Relaxed structures from a DFT study of the reaction SiCl2(g) + Cl* → SiCl3* (insertion in a surface bond) at a surface Sn atom next to Ge on Cl-covered Ge(001)-2×1

They can include metastable forms and reference structures, such as a clean host or a free molecule. Learned potentials proposed many of the starting structures, and made any amorphous part.

A slab (Cl18Ge111H32SiSn), relaxed in r2SCAN+rVV10 with the first 64 atoms held:
163
Lattice="16.001 0 0 0 16.001 0 0 0 27.5" pbc="T T F"
H 2 0.829 6
H 6 0.829 6
H 10.001 0.829 6
H 14.001 0.829 6
H 2 3.171 6
H 6 3.171 6
H 10.001 3.171 6
H 14.001 3.171 6
H 2 4.829 6
H 6 4.829 6
H 10.001 4.829 6
H 14.001 4.829 6
H 2 7.171 6
H 6 7.171 6
H 10.001 7.171 6
H 14.001 7.171 6
H 2 8.83 6
H 6 8.83 6
H 10.001 8.83 6
H 14.001 8.83 6
H 2 11.172 6
H 6 11.172 6
H 10.001 11.172 6
H 14.001 11.172 6
H 2 12.83 6
H 6 12.83 6
H 10.001 12.83 6
H 14.001 12.83 6
H 2 15.172 6
H 6 15.172 6
H 10.001 15.172 6
H 14.001 15.172 6
Ge 2 2 7
Ge 6 2 7
Ge 10.001 2 7
Ge 14.001 2 7
Ge 2 6 7
Ge 6 6 7
Ge 10.001 6 7
Ge 14.001 6 7
Ge 2 10.001 7
Ge 6 10.001 7
Ge 10.001 10.001 7
Ge 14.001 10.001 7
Ge 2 14.001 7
Ge 6 14.001 7
Ge 10.001 14.001 7
Ge 14.001 14.001 7
Ge 0 2 8.414
Ge 4 2 8.414
Ge 8.001 2 8.414
Ge 12.001 2 8.414
Ge 0 6 8.414
Ge 4 6 8.414
Ge 8.001 6 8.414
Ge 12.001 6 8.414
Ge 0 10.001 8.414
Ge 4 10.001 8.414
Ge 8.001 10.001 8.414
Ge 12.001 10.001 8.414
Ge 0 14.001 8.414
Ge 4 14.001 8.414
Ge 8.001 14.001 8.414
Ge 12.001 14.001 8.414
Ge 4.024 0 9.819
Ge 7.971 0 9.819
Ge 12.036 0 9.815
Ge 15.975 0 9.823
Ge 4.029 4.001 9.824
Ge 7.976 4.001 9.822
Ge 12.025 4.003 9.826
Ge 15.975 3.998 9.818
Ge 4.03 8 9.827
Ge 7.972 8.001 9.825
Ge 12.021 8 9.829
Ge 15.97 8.001 9.824
Ge 4.029 11.999 9.824
Ge 7.977 12.001 9.823
Ge 12.025 11.998 9.826
Ge 15.975 12.003 9.818
Ge 10.008 0.001 11.138
Ge 2.001 0 11.162
Ge 1.998 3.999 11.158
Ge 9.997 4.014 11.17
Ge 1.997 8 11.159
Ge 9.993 8.001 11.174
Ge 1.999 12.002 11.158
Ge 9.997 11.988 11.171
Ge 5.994 0 11.301
Ge 14.003 0 11.308
Ge 6.006 4.003 11.309
Ge 14.006 3.997 11.302
Ge 6.004 8 11.319
Ge 13.997 8 11.313
Ge 6.006 11.998 11.309
Ge 14.006 12.004 11.302
Ge 2.002 2.001 12.538
Ge 10.009 1.994 12.515
Ge 1.991 5.998 12.534
Ge 1.991 10.003 12.533
Ge 2.002 14 12.537
Ge 10.01 14.009 12.515
Ge 9.986 6.011 12.564
Ge 9.985 9.99 12.566
Ge 5.996 1.997 12.756
Ge 14.002 2.001 12.762
Ge 6.012 5.997 12.775
Ge 14.002 5.99 12.759
Ge 6.011 10.004 12.775
Ge 14.003 10.011 12.759
Ge 5.995 14.004 12.756
Ge 14.001 14 12.762
Ge 8.096 1.971 14.042
Ge 8.095 14.029 14.042
Ge 0.089 1.999 14.077
Ge 3.913 2.001 14.083
Ge 11.909 2 14.069
Ge 0.083 6 14.087
Ge 3.911 5.991 14.062
Ge 8.084 5.982 14.127
Ge 11.918 5.996 14.07
Ge 0.084 10 14.085
Ge 3.911 10.01 14.062
Ge 8.081 10.017 14.13
Ge 11.918 10.004 14.071
Ge 0.089 14.001 14.077
Ge 3.913 13.999 14.083
Ge 11.909 13.999 14.07
Ge 0.739 -0.001 15.334
Ge 3.261 0 15.335
Ge 8.747 -0.001 15.321
Ge 11.265 0 15.324
Ge 8.722 3.949 15.305
Ge 0.736 3.998 15.334
Ge 3.256 4.004 15.335
Ge 11.254 3.994 15.332
Ge 0.753 8 15.337
Ge 3.266 8.001 15.29
Ge 0.735 12.002 15.333
Ge 3.256 11.998 15.335
Ge 11.251 12.006 15.334
Ge 8.72 12.051 15.305
Ge 11.397 8 15.357
Sn 8.717 7.998 15.71
Cl 12.605 8.006 17.153
Cl 7.997 0.002 17.336
Cl 12 0.004 17.346
Cl 7.839 3.89 17.273
Cl 12.029 3.949 17.341
Cl 4.03 8.004 17.304
Cl 7.84 12.12 17.274
Cl 12.015 12.052 17.348
Cl 3.997 0.001 17.356
Cl -0.001 3.996 17.355
Cl 3.977 4.019 17.362
Cl 0.179 8.001 17.408
Cl 3.977 11.984 17.362
Cl 15.995 12.003 17.353
Cl 0.001 15.999 17.354
Si 8.701 7.986 18.308
Cl 9.769 6.351 18.858
Cl 9.729 9.642 18.875
Cl 6.884 7.958 19.199

A slab (Cl18Ge111H32SiSn), relaxed in r2SCAN+rVV10 with the first 64 atoms held:
163
Lattice="16.001 0 0 0 16.001 0 0 0 27.5" pbc="T T F"
H 2 0.829 6
H 6 0.829 6
H 10.001 0.829 6
H 14.001 0.829 6
H 2 3.171 6
H 6 3.171 6
H 10.001 3.171 6
H 14.001 3.171 6
H 2 4.829 6
H 6 4.829 6
H 10.001 4.829 6
H 14.001 4.829 6
H 2 7.171 6
H 6 7.171 6
H 10.001 7.171 6
H 14.001 7.171 6
H 2 8.83 6
H 6 8.83 6
H 10.001 8.83 6
H 14.001 8.83 6
H 2 11.172 6
H 6 11.172 6
H 10.001 11.172 6
H 14.001 11.172 6
H 2 12.83 6
H 6 12.83 6
H 10.001 12.83 6
H 14.001 12.83 6
H 2 15.172 6
H 6 15.172 6
H 10.001 15.172 6
H 14.001 15.172 6
Ge 2 2 7
Ge 6 2 7
Ge 10.001 2 7
Ge 14.001 2 7
Ge 2 6 7
Ge 6 6 7
Ge 10.001 6 7
Ge 14.001 6 7
Ge 2 10.001 7
Ge 6 10.001 7
Ge 10.001 10.001 7
Ge 14.001 10.001 7
Ge 2 14.001 7
Ge 6 14.001 7
Ge 10.001 14.001 7
Ge 14.001 14.001 7
Ge 0 2 8.414
Ge 4 2 8.414
Ge 8.001 2 8.414
Ge 12.001 2 8.414
Ge 0 6 8.414
Ge 4 6 8.414
Ge 8.001 6 8.414
Ge 12.001 6 8.414
Ge 0 10.001 8.414
Ge 4 10.001 8.414
Ge 8.001 10.001 8.414
Ge 12.001 10.001 8.414
Ge 0 14.001 8.414
Ge 4 14.001 8.414
Ge 8.001 14.001 8.414
Ge 12.001 14.001 8.414
Ge 4.024 0 9.819
Ge 7.972 0 9.819
Ge 12.036 0 9.815
Ge 15.976 0 9.823
Ge 4.029 4.001 9.824
Ge 7.977 4.001 9.823
Ge 12.026 4.003 9.826
Ge 15.976 3.998 9.818
Ge 4.029 8 9.828
Ge 7.972 8 9.825
Ge 12.022 8 9.829
Ge 15.97 8.001 9.824
Ge 4.029 11.999 9.824
Ge 7.976 12.001 9.822
Ge 12.024 11.998 9.826
Ge 15.975 12.003 9.818
Ge 10.008 -0.001 11.139
Ge 2.002 0.001 11.162
Ge 1.999 3.999 11.159
Ge 9.998 4.013 11.17
Ge 1.997 8.001 11.16
Ge 9.993 8 11.172
Ge 1.998 12.002 11.158
Ge 9.996 11.987 11.17
Ge 5.994 0.001 11.301
Ge 14.003 0 11.308
Ge 6.006 4.003 11.309
Ge 14.006 3.997 11.303
Ge 6.004 8 11.319
Ge 13.998 8 11.313
Ge 6.005 11.998 11.308
Ge 14.006 12.004 11.302
Ge 2.002 2.001 12.538
Ge 10.009 1.993 12.515
Ge 1.991 5.999 12.535
Ge 1.99 10.003 12.533
Ge 2.002 14 12.538
Ge 10.01 14.007 12.516
Ge 9.987 6.01 12.564
Ge 9.982 9.989 12.562
Ge 5.996 1.998 12.757
Ge 14.001 2.001 12.762
Ge 6.013 5.997 12.775
Ge 14.003 5.991 12.76
Ge 6.011 10.004 12.775
Ge 14.002 10.011 12.758
Ge 5.995 14.004 12.756
Ge 14.001 14 12.762
Ge 8.096 1.972 14.043
Ge 8.094 14.029 14.042
Ge 0.088 1.999 14.078
Ge 3.914 2.002 14.083
Ge 11.908 2.002 14.068
Ge 0.084 6.001 14.088
Ge 3.913 5.992 14.062
Ge 8.085 5.983 14.126
Ge 11.919 5.999 14.071
Ge 0.083 10 14.087
Ge 3.91 10.011 14.06
Ge 8.081 10.016 14.129
Ge 11.916 10.006 14.064
Ge 0.089 14.002 14.077
Ge 3.913 14 14.083
Ge 11.91 14.001 14.072
Ge 0.739 0 15.333
Ge 3.261 0.001 15.335
Ge 8.746 -0.001 15.319
Ge 11.264 0.002 15.324
Ge 0.738 3.998 15.335
Ge 3.257 4.005 15.335
Ge 8.72 3.951 15.308
Ge 11.256 3.996 15.334
Ge 0.756 8 15.339
Ge 3.268 8.002 15.289
Ge 0.735 12.003 15.334
Ge 3.255 11.998 15.335
Ge 11.251 12.004 15.331
Ge 8.721 12.05 15.302
Ge 11.396 8.006 15.355
Sn 8.715 7.998 15.712
Cl 12.612 8.027 17.146
Cl 7.996 0.003 17.335
Cl 7.821 3.891 17.269
Cl 12.05 3.938 17.336
Cl 4.04 8.008 17.301
Cl 12.007 12.032 17.348
Cl 7.849 12.112 17.276
Cl 11.998 15.997 17.346
Cl 0.001 -0.001 17.354
Cl 3.996 0.001 17.357
Cl 0.006 3.996 17.357
Cl 3.974 4.021 17.363
Cl 0.183 7.999 17.411
Cl 3.975 11.984 17.363
Cl 15.996 12.005 17.353
Si 8.697 7.942 18.307
Cl 9.813 6.324 18.819
Cl 9.677 9.612 18.916
Cl 6.884 7.834 19.201
